Relaxed structures: Fm-3m TaN(100) on Pm-3m ScRh3(100)

8 cells of TaN(100) on 5 of ScRh3(100), with [010] along [012]; the film is strained by −0.9% and −0.9% in the plane and +0.7% along its normal. The learned potential PET-MAD placed the film on the substrate, for up to three pairs of terminations. DFT then relaxed up to 6 Å on each side of the interface, with the rest of the substrate held and the rest of the film rigid, and the same atoms of each slab alone.

The interface (48 N, 45 Rh, 15 Sc and 48 Ta atoms), relaxed in r2SCAN+rVV10:
156
Lattice="3.8909 7.7817 0 -7.7817 3.8909 0 0 0 38.4" pbc="T T F"
Rh -1.944 1.946 7.445
Sc -7.779 3.891 7.419
Sc -3.888 3.891 7.419
Sc 0.003 3.891 7.419
Rh -5.835 5.836 7.445
Rh -1.944 5.836 7.445
Rh 1.947 5.836 7.445
Sc -3.888 7.782 7.419
Sc 0.003 7.782 7.419
Rh -1.944 9.727 7.445
Rh -3.891 1.946 9.329
Rh 0 1.946 9.329
Rh -5.836 3.89 9.328
Rh -1.945 3.89 9.328
Rh 1.946 3.891 9.328
Rh -3.891 5.837 9.329
Rh 0 5.837 9.329
Rh -1.945 7.781 9.328
Rh 1.946 7.781 9.328
Rh -3.891 9.728 9.329
Sc -0.002 0.003 11.273
Rh -1.946 1.947 11.256
Sc -3.893 3.894 11.273
Sc -0.002 3.894 11.273
Rh -5.837 5.838 11.256
Rh -1.946 5.838 11.256
Rh 1.945 5.838 11.256
Sc -3.893 7.784 11.273
Sc -0.002 7.784 11.273
Rh -1.946 9.729 11.256
Rh -3.89 1.947 13.226
Rh 0.011 1.951 13.181
Rh -5.834 3.881 13.18
Rh -1.943 3.886 13.19
Rh 1.943 3.89 13.226
Rh -3.896 5.835 13.188
Rh 0.005 5.836 13.187
Rh -1.946 7.789 13.185
Rh 1.942 7.794 13.181
Rh -3.904 9.726 13.179
Sc 0.002 0.003 15.046
Sc -3.896 3.943 15.085
Sc -0.052 3.892 15.091
Sc -0.002 7.722 15.081
Sc -3.833 7.786 15.077
Rh -1.922 1.941 15.175
Rh -5.85 5.811 15.177
Rh -1.942 5.834 15.16
Rh 1.95 5.856 15.174
Rh -1.968 9.739 15.172
Rh -5.823 7.78 16.963
Rh -0.007 9.718 16.958
Rh -0.014 1.922 17.133
Rh -5.866 3.905 17.134
Rh -1.915 3.885 17.123
Rh -3.898 5.803 17.107
Rh 0.012 5.881 17.131
Rh -1.992 7.796 17.123
Rh 1.974 7.78 17.115
Rh -3.888 9.767 17.117
Ta -0.021 0.032 19.058
Ta -1.963 5.877 19.079
Ta -1.002 2.952 19.233
Ta -4.876 4.934 19.219
Ta 0.95 6.843 19.225
Ta -2.919 8.792 19.219
Ta -3.91 2.002 19.266
Ta 1.915 3.939 19.271
N -1.965 1.047 19.759
N -2.99 3.944 19.759
N -0.04 4.863 19.756
N -6.787 5.854 19.756
N 2.87 5.892 19.757
N -3.915 6.918 19.766
N -0.928 7.82 19.761
N -1.991 10.718 19.752
N -0.072 0.075 21.677
N -0.939 2.94 21.702
N -4.842 4.888 21.735
N -2.027 5.904 21.656
N -2.892 8.774 21.734
N -3.947 2.006 21.781
N 1.885 3.952 21.771
N 0.992 6.835 21.752
Ta -1.987 1.073 21.878
Ta -2.862 3.913 21.872
Ta -0.106 4.965 21.869
Ta -6.773 5.841 21.877
Ta -3.96 6.861 21.88
Ta -0.966 7.739 21.871
Ta -4.791 9.792 21.869
Ta -2.067 10.758 21.87
N 0.73 1.942 23.987
Ta -3.722 2.043 24.023
Ta -1.176 2.916 23.981
N -5.628 3.028 23.978
N -3.031 4.149 23.98
N 0.068 4.695 23.977
Ta -4.955 5.094 24.01
N 2.675 5.83 23.975
Ta -1.79 5.93 23.962
Ta 0.768 6.801 24.026
N -3.688 6.916 23.991
Ta -5.782 7.652 24.009
N -1.081 8.041 23.978
N 2.012 8.588 23.985
Ta -3.002 8.983 24.006
Ta -3.843 11.552 23.972
Ta -1.972 1.021 26.058
Ta 0.947 1.994 26.058
Ta -5.863 2.967 26.058
Ta -2.944 3.939 26.058
Ta -0.026 4.912 26.058
Ta 2.892 5.885 26.058
Ta -3.917 6.858 26.058
Ta -0.999 7.83 26.058
N -0.033 0.048 26.289
N -3.923 1.993 26.289
N -1.005 2.966 26.289
N 1.913 3.938 26.289
N -4.896 4.911 26.289
N -1.978 5.884 26.289
N 0.94 6.856 26.289
N -2.951 8.802 26.289
N -1.929 1.036 28.288
N 0.989 2.009 28.288
N -5.82 2.982 28.288
N -2.902 3.954 28.288
N 0.017 4.927 28.288
N 2.935 5.9 28.288
N -3.874 6.872 28.288
N -0.956 7.845 28.288
Ta 0.018 0.061 28.548
Ta -3.873 2.006 28.548
Ta -0.955 2.979 28.548
Ta 1.963 3.952 28.548
Ta -4.846 4.925 28.548
Ta -1.928 5.897 28.548
Ta 0.99 6.87 28.548
Ta -2.901 8.815 28.548
Ta -1.95 1.014 30.478
Ta 0.968 1.986 30.478
Ta -5.841 2.959 30.478
Ta -2.923 3.932 30.478
Ta -0.004 4.905 30.478
Ta 2.914 5.877 30.478
Ta -3.895 6.85 30.478
Ta -0.977 7.823 30.478
N -0.004 0.043 30.846
N -3.895 1.988 30.846
N -0.977 2.961 30.846
N 1.942 3.933 30.846
N -4.867 4.906 30.846
N -1.949 5.879 30.846
N 0.969 6.852 30.846
N -2.922 8.797 30.846

The strained slab of Fm-3m TaN(100) alone (48 N and 48 Ta atoms), relaxed in r2SCAN+rVV10:
96
Lattice="3.8909 7.7817 0 -7.7817 3.8909 0 0 0 25.6" pbc="T T F"
N -1.955 1.027 7.009
N 0.986 1.988 7.01
N -5.846 2.972 7.009
N -2.906 3.933 7.01
N -0.01 4.917 7.009
N 2.931 5.878 7.01
N -3.901 6.863 7.009
N -0.96 7.824 7.01
Ta -0.013 0.055 7.417
Ta -3.904 2 7.417
Ta -0.955 2.958 7.421
Ta 1.933 3.946 7.417
Ta -4.846 4.904 7.421
Ta -1.958 5.891 7.417
Ta 0.991 6.849 7.421
Ta -2.9 8.794 7.421
Ta -1.887 0.99 9.325
Ta 0.902 2.024 9.325
Ta -5.778 2.935 9.325
Ta -2.989 3.97 9.324
Ta 0.058 4.88 9.325
Ta 2.847 5.915 9.325
Ta -3.833 6.826 9.325
Ta -1.044 7.861 9.325
N -3.835 1.962 9.555
N -1.039 2.998 9.559
N -7.726 3.907 9.555
N -4.929 4.943 9.559
N -1.89 5.853 9.555
N 0.907 6.889 9.559
N -5.781 7.798 9.555
N -2.984 8.834 9.559
N -1.88 0.998 11.544
N 0.931 2.019 11.55
N -5.771 2.943 11.544
N -2.96 3.964 11.549
N 0.065 4.888 11.544
N 2.877 5.91 11.55
N -3.826 6.834 11.544
N -1.014 7.855 11.55
Ta -3.816 1.962 11.845
Ta -1.02 3.001 11.838
Ta -7.707 3.907 11.845
Ta -4.91 4.946 11.838
Ta -1.87 5.852 11.845
Ta 0.926 6.892 11.838
Ta -5.761 7.798 11.845
Ta -2.965 8.837 11.838
Ta -2.007 1.015 13.799
Ta 0.912 1.987 13.799
Ta -5.897 2.96 13.799
Ta -2.979 3.933 13.799
Ta -0.061 4.905 13.799
Ta 2.857 5.878 13.799
Ta -3.952 6.851 13.799
Ta -1.034 7.824 13.799
N -0.068 0.041 14.03
N -3.958 1.986 14.03
N -1.04 2.959 14.03
N 1.878 3.932 14.03
N -4.931 4.904 14.03
N -2.013 5.877 14.03
N 0.905 6.85 14.03
N -2.986 8.795 14.03
N -1.964 1.029 16.029
N 0.954 2.002 16.029
N -5.855 2.975 16.029
N -2.937 3.947 16.029
N -0.018 4.92 16.029
N 2.9 5.893 16.029
N -3.909 6.866 16.029
N -0.991 7.838 16.029
Ta -0.017 0.054 16.289
Ta -3.908 2 16.289
Ta -0.99 2.972 16.289
Ta 1.928 3.945 16.289
Ta -4.881 4.918 16.289
Ta -1.963 5.891 16.289
Ta 0.955 6.863 16.289
Ta -2.935 8.809 16.289
Ta -1.985 1.007 18.219
Ta 0.933 1.98 18.219
Ta -5.876 2.952 18.219
Ta -2.958 3.925 18.219
Ta -0.039 4.898 18.219
Ta 2.879 5.87 18.219
Ta -3.93 6.843 18.219
Ta -1.012 7.816 18.219
N -0.039 0.036 18.588
N -3.93 1.981 18.588
N -1.012 2.954 18.588
N 1.907 3.927 18.588
N -4.902 4.899 18.588
N -1.984 5.872 18.588
N 0.934 6.845 18.588
N -2.957 8.79 18.588

The interface (48 N, 45 Rh, 15 Sc and 48 Ta atoms), relaxed in r2SCAN+rVV10:
156
Lattice="3.8909 7.7817 0 -7.7817 3.8909 0 0 0 38.4" pbc="T T F"
Rh -3.889 1.945 7.51
Rh 0.002 1.945 7.51
Rh -5.834 3.884 7.511
Rh -1.943 3.884 7.511
Rh -3.889 5.836 7.51
Rh 0.002 5.836 7.51
Rh -5.834 7.775 7.511
Rh -1.943 7.775 7.511
Rh 1.948 7.775 7.511
Rh -3.889 9.727 7.51
Rh -1.945 1.944 9.337
Rh -5.835 5.835 9.337
Rh -1.944 5.835 9.337
Rh 1.946 5.835 9.337
Rh -1.945 9.726 9.337
Sc -7.779 3.893 9.363
Sc -3.889 3.893 9.363
Sc 0.002 3.893 9.363
Sc -3.889 7.784 9.363
Sc 0.002 7.784 9.363
Rh -3.889 1.944 11.284
Rh 0.001 1.944 11.284
Rh -5.836 3.887 11.284
Rh -1.945 3.887 11.284
Rh -3.889 5.835 11.284
Rh 0.001 5.835 11.284
Rh -5.836 7.778 11.284
Rh -1.945 7.778 11.284
Rh 1.946 7.778 11.284
Rh -3.889 9.726 11.284
Rh -1.948 1.919 13.214
Sc -7.767 3.906 13.236
Sc -3.873 3.874 13.235
Sc -0.002 3.888 13.216
Rh -5.813 5.833 13.208
Rh -1.964 5.839 13.206
Rh 1.949 5.852 13.2
Sc -3.903 7.793 13.237
Sc -0.012 7.767 13.236
Rh -1.942 9.725 13.188
Rh 0.029 1.964 15.171
Rh -5.787 3.855 15.167
Rh -1.93 3.87 15.174
Rh 1.926 3.919 15.162
Rh -3.888 5.825 15.152
Rh -0.024 5.819 15.167
Rh -1.989 7.819 15.166
Rh 1.943 7.757 15.154
Rh -0.042 9.682 15.173
Rh -3.855 9.777 15.162
Rh -1.94 1.824 17.034
Sc -7.656 4.044 17.045
Sc -0.119 7.623 17.048
Sc -4.043 7.895 17.018
Sc -3.741 3.765 17.071
Sc 0 3.912 17.068
Rh -5.716 5.838 17.074
Rh -2.076 5.847 17.081
Rh 1.963 5.959 17.106
Rh -1.961 9.729 17.321
N -0.033 3.86 19.257
N -1.984 9.734 19.321
Ta -1.119 1.986 19.402
N -3.105 3.209 19.403
Ta -5.892 6.755 19.448
N -0.761 6.947 19.41
N -4.791 8.502 19.426
N -7.144 4.759 19.458
Ta -1.939 4.914 19.484
Ta 0.956 5.808 19.522
Ta -2.704 7.72 19.649
Ta 0.047 9.024 19.645
Ta -5.171 3.986 19.652
Ta -4 10.447 19.658
N -3.917 5.848 19.849
N 1.901 7.777 19.841
Ta -0.093 3.928 21.521
Ta -2.928 2.889 21.598
Ta -6.823 4.875 21.631
Ta -1.032 6.772 21.634
Ta -4.933 8.758 21.648
Ta -2.021 9.738 21.661
N -0.984 1.954 21.912
N -4.863 3.841 21.93
N -2.048 4.87 21.917
Ta -4.015 5.814 21.869
N 0.927 5.852 21.889
N -5.935 6.847 21.863
N -3.013 7.77 21.923
Ta 1.856 7.838 21.864
N -0.102 8.729 21.922
N -3.966 10.753 21.927
N -0.083 3.922 23.806
N -2.033 9.758 23.844
N -2.948 2.919 23.864
N -6.845 4.851 23.881
N -0.995 6.808 23.872
N -4.891 8.739 23.877
N -3.978 5.868 24.027
N 1.856 7.808 24.024
Ta -0.996 1.993 24.178
Ta -4.885 3.858 24.194
Ta -1.988 4.889 24.178
Ta 0.95 5.785 24.182
Ta -5.969 6.827 24.176
Ta -2.922 7.812 24.193
Ta -0.11 8.794 24.192
Ta -3.954 10.717 24.191
Ta -3.014 2.918 26.162
Ta -0.096 3.89 26.162
Ta -6.905 4.863 26.162
Ta -3.986 5.836 26.162
Ta -1.068 6.809 26.162
Ta 1.85 7.781 26.162
Ta -4.959 8.754 26.162
Ta -2.041 9.727 26.162
N -1.075 1.944 26.393
N -4.966 3.889 26.393
N -2.047 4.862 26.393
N 0.871 5.835 26.393
N -5.938 6.807 26.393
N -3.02 7.78 26.393
N -0.102 8.753 26.393
N -3.993 10.698 26.393
N -2.971 2.933 28.392
N -0.053 3.905 28.392
N -6.862 4.878 28.392
N -3.944 5.851 28.392
N -1.026 6.823 28.392
N 1.893 7.796 28.392
N -4.916 8.769 28.392
N -1.998 9.742 28.392
Ta -1.024 1.957 28.652
Ta -4.915 3.903 28.652
Ta -1.997 4.875 28.652
Ta 0.921 5.848 28.652
Ta -5.888 6.821 28.652
Ta -2.97 7.794 28.652
Ta -0.052 8.766 28.652
Ta -3.943 10.712 28.652
Ta -2.992 2.91 30.582
Ta -0.074 3.883 30.582
Ta -6.883 4.855 30.582
Ta -3.965 5.828 30.582
Ta -1.047 6.801 30.582
Ta 1.872 7.774 30.582
Ta -4.937 8.746 30.582
Ta -2.019 9.719 30.582
N -1.046 1.939 30.951
N -4.937 3.884 30.951
N -2.019 4.857 30.951
N 0.899 5.83 30.951
N -5.91 6.802 30.951
N -2.992 7.775 30.951
N -0.073 8.748 30.951
N -3.964 10.693 30.951
